Relaxed structures from a DFT study of PH adsorbed on Si-terminated Mo3Si(110)

They can include metastable forms and reference structures, such as a clean host or a free molecule. Learned potentials proposed many of the starting structures, and made any amorphous part.

A slab (HMo48PSi24), relaxed in rev-vdW-DF2 with the first 32 atoms held:
74
Lattice="11.9807 0 0 -3.9936 11.2955 0 0 0 22.5" pbc="T T F"
Si 5.99 0 6
Si 9.984 1.412 6
Si 1.997 2.824 6
Si 5.99 4.236 6
Si -1.997 5.648 6
Si 1.997 7.06 6
Si 5.99 8.472 6
Si -1.997 9.884 6
Mo 0.499 0.706 6.865
Mo 3.494 0.706 6.865
Mo -0.499 3.53 6.865
Mo 8.486 3.53 6.865
Mo 4.493 6.354 6.865
Mo 7.488 6.354 6.865
Mo 0.499 9.178 6.865
Mo 3.494 9.178 6.865
Mo 7.987 0.706 7.729
Mo 5.99 2.118 7.729
Mo 3.994 3.53 7.729
Mo 1.997 4.942 7.729
Mo 0 6.354 7.729
Mo -1.997 7.766 7.729
Mo 7.987 9.178 7.729
Mo 5.99 10.589 7.729
Mo 1.498 2.118 8.594
Mo 10.483 2.118 8.594
Mo 6.489 4.942 8.594
Mo 9.485 4.942 8.594
Mo 2.496 7.766 8.594
Mo 5.491 7.766 8.594
Mo -1.498 10.589 8.594
Mo 1.498 10.589 8.594
Si 0.008 0.006 9.441
Si 3.989 1.409 9.428
Si 8.004 2.837 9.443
Si -0.014 4.224 9.442
Si 4.002 5.655 9.424
Si 7.983 7.062 9.44
Si 0.003 8.488 9.438
Si 3.99 9.875 9.436
Mo 9.447 0.613 10.324
Mo 6.555 0.794 10.316
Mo 5.436 3.446 10.321
Mo 2.555 3.616 10.317
Mo 1.43 6.266 10.317
Mo -1.46 6.443 10.315
Mo 6.553 9.255 10.311
Mo -2.563 9.11 10.358
Mo 2.009 0.725 11.148
Mo 5.992 6.347 11.148
Mo 3.98 7.749 11.137
Mo 0.038 10.619 11.143
Mo 0.003 2.117 11.169
Mo 9.989 3.533 11.17
Mo 7.991 4.946 11.171
Mo 2.005 9.179 11.154
Mo 4.456 2.059 12.107
Mo 7.544 2.178 12.113
Mo 0.449 4.882 12.113
Mo 3.544 5.008 12.102
Mo -0.427 7.829 12.069
Mo 4.445 10.507 12.101
Mo 8.382 7.722 12.187
Mo 7.569 10.657 12.17
Si 6.057 0.071 12.691
Si 9.948 1.334 12.702
Si 2.047 2.896 12.688
Si 5.952 4.173 12.689
Si -1.955 5.732 12.697
Si 1.958 6.992 12.687
Si 5.961 8.516 12.661
Si -1.883 9.915 12.704
H 7.623 10.376 14.086
P 8.638 9.175 14.211

A slab (HMo48PSi24), relaxed in rev-vdW-DF2 with the first 32 atoms held:
74
Lattice="11.9807 0 0 -3.9936 11.2955 0 0 0 22.5" pbc="T T F"
Si 5.99 0 6
Si 9.984 1.412 6
Si 1.997 2.824 6
Si 5.99 4.236 6
Si -1.997 5.648 6
Si 1.997 7.06 6
Si 5.99 8.472 6
Si -1.997 9.884 6
Mo 0.499 0.706 6.865
Mo 3.494 0.706 6.865
Mo -0.499 3.53 6.865
Mo 8.486 3.53 6.865
Mo 4.493 6.354 6.865
Mo 7.488 6.354 6.865
Mo 0.499 9.178 6.865
Mo 3.494 9.178 6.865
Mo 7.987 0.706 7.729
Mo 5.99 2.118 7.729
Mo 3.994 3.53 7.729
Mo 1.997 4.942 7.729
Mo 0 6.354 7.729
Mo -1.997 7.766 7.729
Mo 7.987 9.178 7.729
Mo 5.99 10.589 7.729
Mo 1.498 2.118 8.594
Mo 10.483 2.118 8.594
Mo 6.489 4.942 8.594
Mo 9.485 4.942 8.594
Mo 2.496 7.766 8.594
Mo 5.491 7.766 8.594
Mo -1.498 10.589 8.594
Mo 1.498 10.589 8.594
Si 0.007 0.017 9.441
Si 3.992 1.4 9.432
Si 7.982 2.83 9.431
Si -0.006 4.217 9.442
Si 3.999 5.653 9.436
Si 7.984 7.048 9.426
Si 0.003 8.479 9.429
Si 3.98 9.877 9.438
Mo 9.411 0.643 10.321
Mo 5.432 3.442 10.32
Mo 2.571 3.595 10.326
Mo 1.437 6.263 10.316
Mo -1.436 6.434 10.319
Mo -2.556 9.092 10.316
Mo 6.55 9.271 10.315
Mo 6.539 0.794 10.363
Mo 7.99 4.936 11.15
Mo 6.004 6.374 11.13
Mo 1.984 9.133 11.14
Mo -0.006 10.579 11.145
Mo 1.997 0.703 11.171
Mo 0.001 2.115 11.166
Mo 9.986 3.526 11.17
Mo 3.996 7.758 11.155
Mo 0.46 4.867 12.109
Mo 3.555 5.015 12.105
Mo 8.443 7.698 12.102
Mo -0.454 7.823 12.107
Mo 4.463 10.497 12.081
Mo 7.531 10.654 12.112
Mo 4.413 1.988 12.166
Mo 7.552 2.258 12.185
Si 9.938 1.338 12.705
Si 2.048 2.887 12.715
Si 5.932 4.258 12.664
Si -1.95 5.709 12.687
Si 1.952 6.975 12.69
Si 6.045 8.526 12.687
Si -2.041 9.812 12.686
Si 2.04 11.197 12.696
P 5.992 1.733 14.035
H 6.103 1.227 15.371

A slab (HMo48PSi24), relaxed in rev-vdW-DF2 with the first 32 atoms held:
74
Lattice="11.9807 0 0 -3.9936 11.2955 0 0 0 22.5" pbc="T T F"
Si 5.99 0 6
Si 9.984 1.412 6
Si 1.997 2.824 6
Si 5.99 4.236 6
Si -1.997 5.648 6
Si 1.997 7.06 6
Si 5.99 8.472 6
Si -1.997 9.884 6
Mo 0.499 0.706 6.865
Mo 3.494 0.706 6.865
Mo -0.499 3.53 6.865
Mo 8.486 3.53 6.865
Mo 4.493 6.354 6.865
Mo 7.488 6.354 6.865
Mo 0.499 9.178 6.865
Mo 3.494 9.178 6.865
Mo 7.987 0.706 7.729
Mo 5.99 2.118 7.729
Mo 3.994 3.53 7.729
Mo 1.997 4.942 7.729
Mo 0 6.354 7.729
Mo -1.997 7.766 7.729
Mo 7.987 9.178 7.729
Mo 5.99 10.589 7.729
Mo 1.498 2.118 8.594
Mo 10.483 2.118 8.594
Mo 6.489 4.942 8.594
Mo 9.485 4.942 8.594
Mo 2.496 7.766 8.594
Mo 5.491 7.766 8.594
Mo -1.498 10.589 8.594
Mo 1.498 10.589 8.594
Si 0.005 0.004 9.431
Si 3.984 1.401 9.44
Si 7.992 2.833 9.435
Si -0.003 4.22 9.437
Si 3.994 5.643 9.437
Si 7.977 7.053 9.427
Si 0.014 8.486 9.444
Si 3.978 9.87 9.443
Mo 9.422 0.617 10.316
Mo 6.532 0.798 10.317
Mo 5.423 3.459 10.309
Mo 1.458 6.267 10.315
Mo -1.434 6.443 10.313
Mo -2.555 9.094 10.318
Mo 6.545 9.261 10.321
Mo 2.561 3.592 10.363
Mo -0.038 2.09 11.145
Mo 7.996 4.957 11.137
Mo 1.987 0.696 11.151
Mo 9.975 3.528 11.152
Mo 5.983 6.358 11.155
Mo 3.988 7.761 11.171
Mo 1.998 9.179 11.17
Mo -0.001 10.595 11.173
Mo 7.533 2.189 12.097
Mo 0.418 4.878 12.064
Mo 8.438 7.704 12.1
Mo -0.452 7.822 12.115
Mo 4.432 10.523 12.109
Mo 7.527 10.653 12.108
Mo 4.419 2.078 12.179
Mo 3.595 5.019 12.198
Si 6.021 0.082 12.705
Si 9.918 1.339 12.691
Si 1.872 2.835 12.715
Si 6.016 4.179 12.661
Si -1.964 5.715 12.684
Si 1.946 6.976 12.703
Si 6.03 8.537 12.689
Si -2.044 9.817 12.688
H 3.457 4.695 14.101
P 3.508 3.132 14.218
